Relaxed structures from a DFT study of a vacancy of Zr in free-standing monolayer 1T-ZrSe2

They can include metastable forms and reference structures, such as a clean host or a free molecule. Learned potentials proposed many of the starting structures, and made any amorphous part.

A slab (Se72Zr35, net moment 2 μB), relaxed in HSE06:
107
Lattice="22.7534 0 0 -11.3767 19.705 0 0 0 19" pbc="T T F"
Se 20.69 1.137 7.43
Se 18.894 4.462 7.646
Se 16.952 1.086 7.696
Se 0.179 4.456 7.738
Se 15.126 4.398 7.815
Se -1.894 7.711 7.823
Se 7.6 17.343 7.762
Se 13.215 1.08 7.888
Se 3.899 4.37 7.947
Se 11.347 4.374 7.934
Se 1.963 7.695 7.88
Se 5.723 7.661 7.94
Se 13.256 7.681 7.924
Se 17.053 7.698 7.867
Se 3.812 10.949 7.91
Se 7.603 10.928 7.94
Se -3.815 11 7.936
Se -0.006 10.974 7.899
Se 1.872 14.229 7.913
Se 5.692 14.178 7.893
Se 3.755 17.48 7.854
Se 9.413 1.078 8.011
Se 7.572 4.356 8.016
Se 9.48 7.659 7.963
Se 11.387 10.964 7.994
Se 15.156 10.994 7.987
Se 9.521 14.157 7.957
Se -1.939 14.259 7.984
Se -0.057 17.511 7.957
Se -5.731 14.315 8.08
Se -3.88 17.517 8.091
Se 5.525 1.019 8.214
Se 13.267 14.347 8.153
Se 11.442 17.482 8.221
Se -7.678 17.63 8.32
Se 1.466 1.001 8.615
Zr 20.855 3.19 8.924
Zr 7.684 19.7 9.042
Zr 17.091 3.253 9.256
Zr 13.287 3.263 9.431
Zr -3.768 6.542 9.37
Zr -0.024 6.562 9.353
Zr 15.195 6.555 9.419
Zr -1.904 9.855 9.45
Zr 1.879 9.864 9.447
Zr 5.695 16.428 9.399
Zr 3.843 19.689 9.388
Zr 9.487 3.278 9.545
Zr 2.003 3.471 9.496
Zr 3.841 6.65 9.495
Zr 7.604 6.558 9.545
Zr 11.4 6.56 9.5
Zr 9.491 9.847 9.529
Zr 5.71 9.888 9.497
Zr 13.278 9.851 9.527
Zr 17.056 9.856 9.488
Zr 3.783 13.143 9.467
Zr -0.018 13.152 9.495
Zr 7.594 13.152 9.498
Zr 1.892 16.425 9.472
Zr 9.472 16.412 9.507
Zr 0.008 19.7 9.512
Zr 7.55 0.008 9.627
Zr 5.694 3.26 9.641
Zr -3.816 13.137 9.566
Zr 11.377 13.145 9.607
Zr 15.13 13.171 9.614
Zr -1.92 16.437 9.579
Zr -5.727 16.428 9.744
Zr 13.221 16.499 9.969
Zr -7.665 19.656 10.072
Se 0.126 1.797 10.412
Se 19.107 2.171 10.682
Se -1.879 5.297 10.782
Se 9.437 18.656 10.771
Se 15.262 2.196 10.92
Se 17.11 5.399 10.908
Se 5.791 18.664 10.852
Se 13.317 5.451 11.013
Se 1.837 5.561 11.045
Se -3.771 8.692 10.986
Se -0.012 8.735 10.977
Se 15.193 8.706 11.042
Se 1.893 12.037 11.031
Se 3.8 15.341 11.006
Se 7.496 15.318 11.047
Se 1.942 18.621 11.014
Se 11.433 2.197 11.061
Se 5.683 5.547 11.112
Se 9.507 5.482 11.095
Se 11.385 8.734 11.084
Se 3.773 8.785 11.052
Se 7.576 8.774 11.084
Se -5.67 11.984 11.112
Se -1.884 12.013 11.062
Se 5.661 12.046 11.056
Se 9.43 12.016 11.107
Se 13.262 11.989 11.149
Se 0.023 15.319 11.073
Se -1.861 18.617 11.131
Se 7.625 2.216 11.172
Se -3.754 15.297 11.183
Se 11.22 15.251 11.246
Se 3.769 2.385 11.255
Se -7.531 15.223 11.307
Se -5.584 18.595 11.353
Se -9.362 18.489 11.57

A slab (Se72Zr35, charge -1, net moment 1 μB), relaxed in HSE06:
107
Lattice="22.7534 0 0 -11.3767 19.705 0 0 0 19" pbc="T T F"
Se 20.694 1.147 7.417
Se 16.951 1.096 7.689
Se 18.888 4.473 7.657
Se 7.601 17.349 7.745
Se 15.125 4.404 7.824
Se 0.178 4.459 7.751
Se -1.901 7.71 7.842
Se 3.754 17.478 7.843
Se 13.216 1.084 7.883
Se 11.346 4.376 7.94
Se 1.957 7.688 7.896
Se 13.253 7.682 7.937
Se 17.05 7.702 7.887
Se 3.805 10.94 7.916
Se 7.593 10.909 7.944
Se -0.015 10.966 7.91
Se 9.511 14.141 7.949
Se 1.868 14.221 7.911
Se 5.689 14.173 7.887
Se 9.414 1.079 8.009
Se 3.892 4.357 7.959
Se 7.568 4.355 8.027
Se 5.714 7.643 7.952
Se 9.476 7.654 7.975
Se -3.82 10.996 7.953
Se 11.385 10.959 8.001
Se 15.154 10.992 8.002
Se -1.944 14.253 7.99
Se -0.058 17.506 7.952
Se -5.735 14.309 8.088
Se -3.881 17.512 8.091
Se 5.526 1.023 8.221
Se 13.27 14.346 8.157
Se 11.441 17.503 8.228
Se -7.676 17.636 8.325
Se 1.488 1.008 8.607
Zr 20.849 3.191 8.924
Zr 7.684 19.702 9.024
Zr 17.09 3.255 9.263
Zr 13.286 3.262 9.432
Zr -3.77 6.543 9.394
Zr -0.03 6.56 9.369
Zr 15.193 6.556 9.432
Zr 5.7 16.424 9.386
Zr 3.847 19.686 9.377
Zr 9.49 3.276 9.546
Zr 2.005 3.473 9.512
Zr 11.4 6.562 9.511
Zr 3.841 6.652 9.511
Zr 9.487 9.847 9.536
Zr -1.907 9.857 9.469
Zr 1.875 9.862 9.455
Zr 5.711 9.893 9.503
Zr 13.277 9.855 9.539
Zr 17.052 9.858 9.507
Zr 3.784 13.14 9.464
Zr -0.017 13.154 9.498
Zr 7.598 13.16 9.496
Zr 1.896 16.425 9.463
Zr 9.483 16.419 9.481
Zr 0.009 19.696 9.502
Zr 7.549 0.006 9.621
Zr 7.603 6.555 9.56
Zr -3.819 13.138 9.577
Zr 11.375 13.148 9.601
Zr 15.126 13.176 9.626
Zr -1.92 16.436 9.578
Zr 5.697 3.255 9.654
Zr -5.73 16.427 9.745
Zr 13.214 16.507 9.957
Zr -7.663 19.65 10.087
Se 0.126 1.777 10.392
Se 19.109 2.163 10.676
Se -1.881 5.294 10.796
Se 9.421 18.649 10.771
Se 5.797 18.662 10.835
Se 15.262 2.186 10.918
Se 17.104 5.393 10.92
Se 13.315 5.444 11.02
Se -3.774 8.693 11.005
Se -0.013 8.735 10.991
Se 1.894 12.038 11.033
Se 3.805 15.341 10.995
Se 7.498 15.313 11.034
Se 1.947 18.618 11.003
Se 11.435 2.189 11.058
Se 5.682 5.541 11.124
Se 9.507 5.472 11.103
Se 1.827 5.552 11.065
Se 11.381 8.732 11.092
Se 15.187 8.705 11.056
Se 3.765 8.775 11.062
Se 7.574 8.771 11.091
Se -5.671 11.989 11.125
Se -1.883 12.016 11.072
Se 5.655 12.036 11.055
Se 9.43 12.018 11.105
Se 0.029 15.319 11.07
Se -1.854 18.615 11.125
Se 7.63 2.207 11.175
Se 13.253 11.993 11.155
Se -3.75 15.3 11.185
Se 11.217 15.259 11.235
Se 3.77 2.38 11.269
Se -7.535 15.229 11.31
Se -5.572 18.59 11.354
Se -9.355 18.487 11.583

A slab (Se72Zr35, charge -1, net moment 1 μB), relaxed in HSE06:
107
Lattice="22.7534 0 0 -11.3767 19.705 0 0 0 19" pbc="T T F"
Se 20.707 1.18 7.294
Se 16.941 1.104 7.622
Se 18.889 4.479 7.622
Se 0.215 4.481 7.706
Se 7.602 17.275 7.706
Se 15.136 4.396 7.827
Se -1.9 7.721 7.802
Se 3.739 17.487 7.802
Se 13.224 1.088 7.881
Se 3.933 4.391 7.943
Se 1.971 7.702 7.869
Se 5.74 7.658 7.937
Se 17.045 7.706 7.881
Se 3.809 10.936 7.895
Se 7.613 10.902 7.937
Se -3.837 11.008 7.933
Se -0.019 10.978 7.867
Se 5.69 14.145 7.869
Se 9.538 14.101 7.944
Se 1.858 14.23 7.867
Se -0.077 17.521 7.933
Se 9.408 1.088 8.014
Se 7.578 4.356 8.041
Se 11.356 4.378 7.953
Se 9.49 7.656 7.997
Se 13.261 7.678 7.953
Se 11.392 10.961 8.041
Se 15.137 11.01 8.014
Se -1.965 14.269 7.964
Se -5.766 14.334 8.092
Se -3.922 17.529 8.092
Se 5.495 1.025 8.259
Se 13.234 14.431 8.259
Se -7.795 17.636 8.417
Se 1.554 1.065 8.631
Se 11.231 17.818 8.626
Zr 19.042 0.012 8.845
Zr 20.886 3.206 8.845
Zr 17.107 3.259 9.244
Zr -0.018 6.592 9.327
Zr 5.657 16.422 9.327
Zr 13.299 3.259 9.444
Zr -3.752 6.541 9.366
Zr 15.202 6.556 9.445
Zr -1.908 9.869 9.433
Zr 1.873 9.877 9.423
Zr 3.758 13.141 9.423
Zr 1.874 16.42 9.433
Zr 3.835 19.682 9.365
Zr 11.376 -0.001 9.5
Zr 2.041 3.537 9.497
Zr 11.408 6.548 9.54
Zr 3.849 6.666 9.499
Zr -5.689 9.851 9.5
Zr 5.688 9.851 9.5
Zr 7.527 13.035 9.5
Zr -0.033 13.154 9.46
Zr 9.332 16.167 9.499
Zr 7.54 0.021 9.634
Zr 9.5 3.282 9.567
Zr 7.617 6.56 9.576
Zr 9.502 9.824 9.576
Zr 13.282 9.834 9.567
Zr -3.827 13.147 9.556
Zr 15.128 13.162 9.634
Zr -1.924 16.443 9.556
Zr 5.716 3.279 9.672
Zr 11.393 13.112 9.672
Zr -5.732 16.444 9.756
Zr -9.512 16.495 10.156
Zr -7.667 19.691 10.156
Se 0.145 1.883 10.373
Se 9.822 18.637 10.369
Se 19.171 2.066 10.584
Se -1.859 5.272 10.74
Se 5.88 18.676 10.74
Se 15.297 2.173 10.908
Se 17.141 5.368 10.908
Se 13.34 5.433 11.036
Se -3.762 8.692 10.986
Se -0.016 8.741 10.958
Se -1.886 12.024 11.047
Se 1.885 12.046 11.002
Se 0.019 15.324 11.047
Se 3.797 15.346 10.958
Se 1.967 18.614 10.986
Se 11.452 2.181 11.067
Se 9.516 5.472 11.133
Se 1.837 5.6 11.055
Se 5.684 5.558 11.13
Se 11.394 8.724 11.133
Se 15.212 8.694 11.067
Se 3.762 8.799 11.062
Se 7.566 8.766 11.104
Se -5.67 11.996 11.119
Se 5.635 12.044 11.062
Se 9.404 12 11.13
Se 7.443 15.311 11.056
Se -1.849 18.615 11.119
Se 7.636 2.215 11.197
Se 13.275 11.981 11.197
Se -3.76 15.306 11.173
Se 3.772 2.427 11.293
Se 11.159 15.221 11.293
Se -7.513 15.223 11.378
Se -5.565 18.598 11.378
Se -9.333 18.523 11.706

A slab (Se72Zr35, charge -2), relaxed in HSE06:
107
Lattice="22.7534 0 0 -11.3767 19.705 0 0 0 19" pbc="T T F"
Se 20.641 1.124 7.55
Se 18.893 4.468 7.719
Se 16.997 1.088 7.767
Se 15.143 4.406 7.842
Se 0.144 4.464 7.776
Se 7.591 17.426 7.833
Se 13.219 1.093 7.866
Se 3.876 4.37 7.929
Se 11.357 4.385 7.912
Se -1.906 7.705 7.882
Se 1.942 7.692 7.909
Se 5.707 7.656 7.937
Se 9.479 7.663 7.949
Se 13.266 7.683 7.931
Se 17.066 7.694 7.915
Se 7.59 10.925 7.936
Se -0.016 10.962 7.93
Se 3.803 10.953 7.927
Se 1.875 14.219 7.925
Se 5.687 14.203 7.913
Se 9.494 14.176 7.946
Se -0.041 17.499 7.932
Se 3.772 17.471 7.863
Se 9.424 1.084 7.958
Se 7.572 4.372 7.979
Se -3.809 10.983 7.97
Se 11.39 10.951 7.972
Se 15.175 10.971 7.999
Se -1.932 14.238 7.984
Se 11.458 17.352 8.01
Se -3.856 17.501 8.036
Se 5.542 1.04 8.138
Se 13.306 14.238 8.063
Se -5.718 14.281 8.061
Se -7.612 17.651 8.199
Se 1.457 1.02 8.583
Zr 20.849 3.16 8.996
Zr 17.094 3.237 9.311
Zr 7.707 19.666 9.31
Zr 13.285 3.266 9.422
Zr -3.767 6.533 9.447
Zr -0.033 6.552 9.408
Zr 15.2 6.553 9.446
Zr 3.853 19.695 9.368
Zr 9.486 3.276 9.496
Zr 2.001 3.466 9.499
Zr 7.604 6.559 9.527
Zr 11.402 6.572 9.487
Zr 3.843 6.657 9.499
Zr -1.906 9.854 9.502
Zr 1.878 9.864 9.469
Zr 5.722 9.911 9.499
Zr 9.489 9.863 9.512
Zr 13.282 9.866 9.526
Zr 17.05 9.859 9.528
Zr 3.797 13.149 9.486
Zr -0.009 13.16 9.51
Zr 7.623 13.203 9.499
Zr 11.37 13.169 9.545
Zr 1.903 16.435 9.471
Zr 5.72 16.432 9.453
Zr 9.544 16.53 9.5
Zr 0.013 19.696 9.469
Zr 7.542 0.004 9.551
Zr 5.691 3.247 9.59
Zr -3.814 13.138 9.576
Zr 15.13 13.185 9.629
Zr -1.925 16.44 9.551
Zr -5.744 16.422 9.687
Zr 13.177 16.508 9.689
Zr -7.687 19.636 10.004
Se 0.154 1.775 10.421
Se 19.091 2.234 10.8
Se 15.227 2.188 10.936
Se -1.87 5.32 10.86
Se 5.677 18.642 10.935
Se 11.416 2.192 11.027
Se 13.297 5.446 11.014
Se 17.085 5.411 10.961
Se -3.773 8.703 11.039
Se 0 8.744 11.019
Se 1.897 12.041 11.048
Se 3.788 15.339 11.026
Se 1.914 18.627 10.998
Se 9.297 18.598 10.99
Se 7.626 2.202 11.116
Se 1.846 5.542 11.07
Se 5.691 5.528 11.088
Se 9.501 5.467 11.067
Se 11.377 8.733 11.072
Se 15.175 8.713 11.065
Se 3.777 8.771 11.061
Se 7.585 8.77 11.07
Se -5.663 11.994 11.132
Se -1.88 12.028 11.086
Se 5.666 12.035 11.062
Se 9.457 12.026 11.085
Se 13.244 12.002 11.135
Se 0.02 15.33 11.066
Se 7.529 15.31 11.052
Se -1.869 18.627 11.082
Se 3.795 2.357 11.223
Se -7.555 15.264 11.231
Se -3.755 15.317 11.155
Se 11.296 15.286 11.165
Se -5.576 18.595 11.279
Se -9.346 18.437 11.45

A slab (Se72Zr35, charge +2), relaxed in rev-vdW-DF2:
107
Lattice="22.6628 0 0 -11.3314 19.6266 0 0 0 19" pbc="T T F"
Se 16.905 1.162 7.643
Se 20.787 1.224 7.597
Se 7.536 17.287 7.606
Se 5.654 14.082 7.713
Se 1.833 14.167 7.732
Se 3.71 17.468 7.696
Se 13.182 1.136 7.841
Se 18.865 4.45 7.819
Se 3.779 10.841 7.785
Se 7.588 10.819 7.836
Se -0.043 10.884 7.807
Se 9.498 14.006 7.781
Se -1.971 14.199 7.843
Se -0.069 17.489 7.821
Se 15.105 4.398 7.893
Se -1.893 7.601 7.889
Se 1.924 7.584 7.88
Se 5.718 7.578 7.908
Se -3.831 10.916 7.91
Se 9.411 1.145 7.952
Se 0.273 4.263 8.014
Se 11.331 4.387 7.966
Se 9.475 7.609 7.97
Se 13.237 7.644 7.982
Se 16.993 7.661 7.96
Se 11.369 10.886 7.971
Se 15.077 10.97 8.008
Se -5.762 14.238 7.98
Se -3.875 17.515 7.97
Se 3.803 4.287 8.121
Se 7.555 4.348 8.05
Se 13.192 14.318 8.055
Se 5.565 1.121 8.188
Se -7.701 17.683 8.227
Se 11.13 17.796 8.469
Zr 18.911 0.026 8.945
Zr 20.756 3.212 9.205
Zr 5.601 16.344 9.194
Zr 3.729 13.082 9.289
Zr 9.231 16.078 9.319
Zr 1.862 16.349 9.315
Zr 3.823 19.609 9.336
Zr 17.005 3.261 9.389
Zr -0.025 6.57 9.439
Zr -1.903 9.829 9.438
Zr 1.873 9.822 9.375
Zr 5.653 9.803 9.419
Zr 7.471 12.966 9.359
Zr -0.023 13.085 9.353
Zr -1.89 16.364 9.431
Zr 11.391 0.011 9.46
Zr 13.258 3.264 9.488
Zr 3.844 6.613 9.496
Zr 15.131 6.553 9.543
Zr 9.464 9.778 9.528
Zr -3.791 13.092 9.48
Zr -5.673 16.345 9.548
Zr 7.668 0.048 9.566
Zr 9.502 3.308 9.601
Zr -3.75 6.503 9.552
Zr 11.386 6.538 9.577
Zr 7.612 6.556 9.587
Zr 13.221 9.817 9.587
Zr 17.003 9.788 9.553
Zr 11.295 13.049 9.577
Zr 15.088 13.066 9.629
Zr 13.171 16.305 9.747
Se 0.928 0.794 9.788
Zr 5.761 3.328 9.762
Zr 2.024 3.52 9.91
Zr 4.04 0.006 10.018
Se 9.726 18.474 10.367
Se 18.97 1.991 10.802
Se 5.802 18.535 10.755
Se 1.876 12.018 10.929
Se 7.407 15.239 10.932
Se 3.771 15.263 10.859
Se 1.952 18.499 10.949
Se 15.188 2.115 10.985
Se -1.855 5.368 11.012
Se 0.01 8.739 11.008
Se 3.754 8.792 11.036
Se -1.868 12.015 11.012
Se 5.599 12.013 10.961
Se 0.016 15.262 10.953
Se 11.412 2.144 11.098
Se 13.262 5.421 11.123
Se 17.036 5.356 11.066
Se -3.744 8.741 11.084
Se 15.135 8.707 11.147
Se 7.522 8.779 11.089
Se -5.652 12.038 11.128
Se 9.342 12.007 11.059
Se 11.156 15.227 11.12
Se -3.77 15.284 11.076
Se -1.834 18.51 11.081
Se 7.667 2.174 11.229
Se 9.48 5.471 11.176
Se 5.685 5.578 11.195
Se 11.322 8.736 11.152
Se 13.19 11.999 11.173
Se -7.585 15.33 11.248
Se -0.061 2.414 11.264
Se 1.901 5.671 11.253
Se 3.888 2.309 11.403
Se -5.503 18.476 11.351
Se -9.471 18.757 11.353

A slab (Se72Zr35, charge +1, net moment 1 μB), relaxed in rev-vdW-DF2:
107
Lattice="22.6628 0 0 -11.3314 19.6266 0 0 0 19" pbc="T T F"
Se 20.652 1.16 7.3
Se 16.876 1.109 7.604
Se 18.809 4.456 7.604
Se 0.224 4.462 7.687
Se 7.578 17.201 7.684
Se 15.072 4.382 7.811
Se -1.892 7.686 7.78
Se 1.977 7.668 7.847
Se -0.016 10.934 7.846
Se 5.678 14.079 7.845
Se 1.853 14.172 7.845
Se 3.728 17.422 7.779
Se 13.172 1.087 7.858
Se 3.923 4.369 7.932
Se 11.306 4.363 7.944
Se 5.723 7.624 7.932
Se 13.205 7.653 7.943
Se 16.975 7.675 7.858
Se 3.806 10.886 7.873
Se 7.589 10.856 7.931
Se -3.82 10.963 7.907
Se 9.508 14.043 7.928
Se -1.953 14.212 7.937
Se -0.074 17.453 7.907
Se 9.371 1.087 8.001
Se 7.55 4.343 8.032
Se 9.454 7.625 7.989
Se 11.345 10.915 8.03
Se 15.075 10.967 8
Se -5.742 14.275 8.069
Se -3.902 17.461 8.069
Se 5.479 1.026 8.234
Se 13.182 14.368 8.232
Se -7.763 17.566 8.382
Se 1.555 1.044 8.605
Se 11.205 17.759 8.606
Zr 18.963 0.002 8.849
Zr 20.81 3.203 8.85
Zr 17.049 3.241 9.25
Zr -0.017 6.562 9.317
Zr 5.639 16.359 9.314
Zr 13.255 3.242 9.445
Zr -3.735 6.51 9.365
Zr 15.151 6.525 9.444
Zr -1.904 9.826 9.425
Zr 1.859 9.84 9.417
Zr 3.739 13.095 9.416
Zr 1.869 16.361 9.423
Zr 3.827 19.605 9.365
Zr 11.333 -0.002 9.499
Zr 2.034 3.518 9.505
Zr 11.375 6.516 9.548
Zr 3.833 6.634 9.506
Zr -5.664 9.812 9.499
Zr 5.668 9.812 9.506
Zr 7.502 12.989 9.503
Zr -0.04 13.107 9.457
Zr 9.302 16.105 9.5
Zr 7.508 0.018 9.634
Zr 9.466 3.262 9.578
Zr 7.597 6.529 9.593
Zr 9.476 9.783 9.591
Zr 13.239 9.796 9.577
Zr -3.815 13.098 9.555
Zr 15.069 13.115 9.633
Zr -1.92 16.381 9.555
Zr 5.696 3.264 9.689
Zr 11.352 13.061 9.686
Zr -5.714 16.382 9.749
Zr -9.476 16.422 10.149
Zr -7.628 19.621 10.149
Se 0.128 1.864 10.394
Se 9.779 18.581 10.395
Se 19.098 2.058 10.617
Se -1.849 5.255 10.768
Se 5.855 18.599 10.766
Se 15.238 2.162 10.93
Se 17.077 5.349 10.93
Se -3.742 8.657 11
Se -0.013 8.709 10.974
Se 1.879 12 11.018
Se 3.783 15.283 10.972
Se 1.963 18.538 10.999
Se 11.409 2.17 11.093
Se 13.29 5.411 11.064
Se 1.824 5.58 11.077
Se 7.53 8.737 11.137
Se 15.156 8.661 11.092
Se 3.744 8.767 11.078
Se -5.641 11.949 11.14
Se -1.872 11.971 11.059
Se 5.611 12.001 11.077
Se 0.028 15.262 11.058
Se 7.412 15.257 11.073
Se -1.838 18.536 11.141
Se 7.607 2.2 11.223
Se 9.483 5.449 11.16
Se 5.657 5.542 11.163
Se 11.353 8.689 11.159
Se 13.229 11.939 11.221
Se 9.36 11.956 11.16
Se -3.738 15.242 11.188
Se 3.756 2.42 11.319
Se 11.112 15.163 11.315
Se -7.474 15.167 11.394
Se -5.541 18.514 11.395
Se -9.318 18.463 11.7

A slab (Se72Zr35), relaxed in rev-vdW-DF2:
107
Lattice="22.6628 0 0 -11.3314 19.6266 0 0 0 19" pbc="T T F"
Se 20.663 1.157 7.258
Se 16.872 1.103 7.58
Se 18.813 4.466 7.579
Se 0.239 4.466 7.668
Se 7.585 17.19 7.667
Se 15.069 4.386 7.802
Se -1.894 7.693 7.768
Se 1.981 7.667 7.835
Se -0.02 10.937 7.834
Se 5.684 14.081 7.834
Se 1.851 14.178 7.834
Se 3.724 17.424 7.768
Se 13.167 1.092 7.857
Se 3.933 4.366 7.935
Se 5.729 7.623 7.935
Se 16.971 7.681 7.856
Se 3.811 10.886 7.861
Se 7.595 10.856 7.934
Se -3.827 10.972 7.908
Se 9.518 14.041 7.935
Se -1.959 14.218 7.938
Se -0.082 17.458 7.908
Se 9.363 1.089 8.011
Se 7.552 4.346 8.045
Se 11.306 4.368 7.951
Se 9.453 7.629 8.002
Se 13.203 7.654 7.951
Se 11.346 10.916 8.044
Se 15.071 10.976 8.011
Se -5.749 14.291 8.09
Se -3.917 17.463 8.09
Se 5.465 1.022 8.261
Se 13.181 14.387 8.261
Se -7.776 17.576 8.425
Se 1.567 1.041 8.619
Se 11.216 17.754 8.622
Zr 18.969 0.006 8.804
Zr 20.811 3.199 8.804
Zr 17.047 3.245 9.216
Zr -0.013 6.565 9.3
Zr 5.641 16.359 9.3
Zr 13.255 3.241 9.444
Zr -3.73 6.511 9.352
Zr 15.154 6.531 9.444
Zr -1.903 9.828 9.416
Zr 1.857 9.848 9.398
Zr -0.047 13.114 9.446
Zr 3.733 13.097 9.398
Zr 1.871 16.364 9.416
Zr 3.83 19.605 9.353
Zr 11.332 0.002 9.501
Zr 2.033 3.522 9.5
Zr 3.835 6.642 9.501
Zr -5.665 9.815 9.501
Zr 5.667 9.815 9.501
Zr 7.499 12.988 9.5
Zr 9.3 16.108 9.499
Zr 7.504 0.025 9.649
Zr 9.463 3.266 9.586
Zr 7.6 6.532 9.604
Zr 11.38 6.516 9.556
Zr 9.476 9.782 9.603
Zr 13.236 9.802 9.586
Zr -3.821 13.099 9.559
Zr 15.064 13.119 9.649
Zr -1.921 16.388 9.559
Zr 5.692 3.27 9.701
Zr 11.347 13.065 9.7
Zr -5.713 16.385 9.784
Zr -9.479 16.431 10.196
Zr -7.635 19.622 10.196
Se 0.119 1.876 10.38
Se 9.765 18.589 10.38
Se 19.11 2.053 10.575
Se -1.847 5.243 10.739
Se 5.869 18.608 10.739
Se 15.251 2.167 10.912
Se 17.082 5.338 10.912
Se -3.738 8.653 10.991
Se -0.012 8.713 10.957
Se 1.88 12.001 11
Se 3.782 15.284 10.957
Se 1.97 18.54 10.991
Se 11.415 2.171 11.094
Se 13.293 5.412 11.065
Se 1.815 5.588 11.066
Se 7.523 8.743 11.141
Se 15.16 8.658 11.094
Se 3.738 8.773 11.067
Se -5.639 11.949 11.145
Se -1.87 11.975 11.051
Se 5.605 12.006 11.067
Se 0.027 15.261 11.051
Se 7.401 15.264 11.064
Se -1.834 18.538 11.146
Se 7.609 2.206 11.233
Se 5.649 5.549 11.166
Se 9.482 5.451 11.168
Se 11.353 8.693 11.168
Se 13.227 11.938 11.233
Se 9.352 11.963 11.166
Se -3.737 15.244 11.2
Se 3.748 2.44 11.332
Se 11.094 15.164 11.332
Se -7.48 15.163 11.421
Se -5.539 18.526 11.421
Se -9.33 18.474 11.742

A slab (Se72Zr35, charge -1, net moment 1 μB), relaxed in rev-vdW-DF2:
107
Lattice="22.6628 0 0 -11.3314 19.6266 0 0 0 19" pbc="T T F"
Se 20.572 1.117 7.552
Se 18.807 4.451 7.712
Se 13.18 1.093 7.848
Se 16.941 1.089 7.752
Se 0.136 4.445 7.759
Se 15.082 4.393 7.827
Se 3.76 17.4 7.849
Se 7.56 17.361 7.825
Se 9.394 1.077 7.933
Se 3.852 4.341 7.901
Se 7.544 4.355 7.949
Se 11.309 4.364 7.89
Se 5.679 7.619 7.912
Se 9.442 7.636 7.923
Se -1.902 7.666 7.868
Se 1.932 7.664 7.891
Se 13.21 7.652 7.906
Se 16.999 7.672 7.898
Se -3.791 10.94 7.949
Se -0.017 10.913 7.913
Se 3.787 10.913 7.91
Se 7.556 10.879 7.911
Se 11.345 10.914 7.945
Se 9.455 14.124 7.919
Se 1.868 14.16 7.908
Se 5.667 14.152 7.897
Se -0.033 17.43 7.912
Se 15.113 10.932 7.977
Se -5.696 14.218 8.034
Se -1.917 14.186 7.962
Se 13.253 14.195 8.034
Se 11.408 17.315 7.999
Se -3.834 17.425 8.008
Se 5.534 1.038 8.093
Se -7.575 17.58 8.159
Se 1.444 0.98 8.56
Zr 20.766 3.156 9.018
Zr 17.031 3.237 9.327
Zr 7.657 19.584 9.326
Zr 15.173 -0.002 9.372
Zr 13.229 3.246 9.427
Zr -0.036 6.518 9.414
Zr 15.134 6.52 9.444
Zr 7.515 0.011 9.54
Zr 9.454 3.269 9.495
Zr 1.989 3.445 9.493
Zr -3.747 6.513 9.461
Zr 7.567 6.521 9.521
Zr 3.827 6.627 9.498
Zr 11.361 6.551 9.484
Zr -1.894 9.821 9.503
Zr 1.865 9.813 9.477
Zr 9.447 9.811 9.508
Zr 13.234 9.834 9.523
Zr 16.979 9.808 9.532
Zr 5.7 9.872 9.499
Zr -0.005 13.114 9.514
Zr 3.775 13.086 9.49
Zr 11.321 13.106 9.539
Zr 7.594 13.151 9.5
Zr 1.901 16.377 9.476
Zr 5.691 16.357 9.462
Zr 9.503 16.459 9.503
Zr 0.006 19.608 9.467
Zr 5.665 3.228 9.581
Zr -7.587 13.139 9.63
Zr -3.803 13.079 9.571
Zr -1.919 16.366 9.555
Zr -5.711 16.367 9.674
Zr 13.133 16.424 9.679
Zr -7.648 19.561 9.977
Se 0.128 1.744 10.438
Se 19.014 2.232 10.841
Se -1.865 5.31 10.904
Se 11.371 2.186 11.049
Se 15.162 2.176 10.967
Se 13.245 5.432 11.037
Se 17.008 5.391 10.993
Se 0.001 8.708 11.048
Se 9.291 18.538 11.005
Se 1.912 18.553 11.023
Se 5.667 18.574 10.969
Se 7.59 2.186 11.13
Se 9.461 5.442 11.085
Se 1.834 5.502 11.091
Se 5.671 5.504 11.106
Se -3.762 8.673 11.067
Se 3.76 8.726 11.085
Se 7.558 8.736 11.088
Se 11.33 8.696 11.09
Se 15.113 8.685 11.088
Se -1.874 11.975 11.109
Se 1.894 11.994 11.075
Se 5.645 11.982 11.087
Se 9.423 11.981 11.102
Se 7.503 15.248 11.083
Se 0.024 15.265 11.093
Se 3.779 15.28 11.055
Se -1.852 18.556 11.102
Se 3.779 2.342 11.232
Se -5.641 11.959 11.152
Se 13.19 11.954 11.151
Se -7.525 15.215 11.25
Se 11.256 15.226 11.179
Se -3.735 15.256 11.173
Se -5.549 18.513 11.287
Se -9.315 18.375 11.448
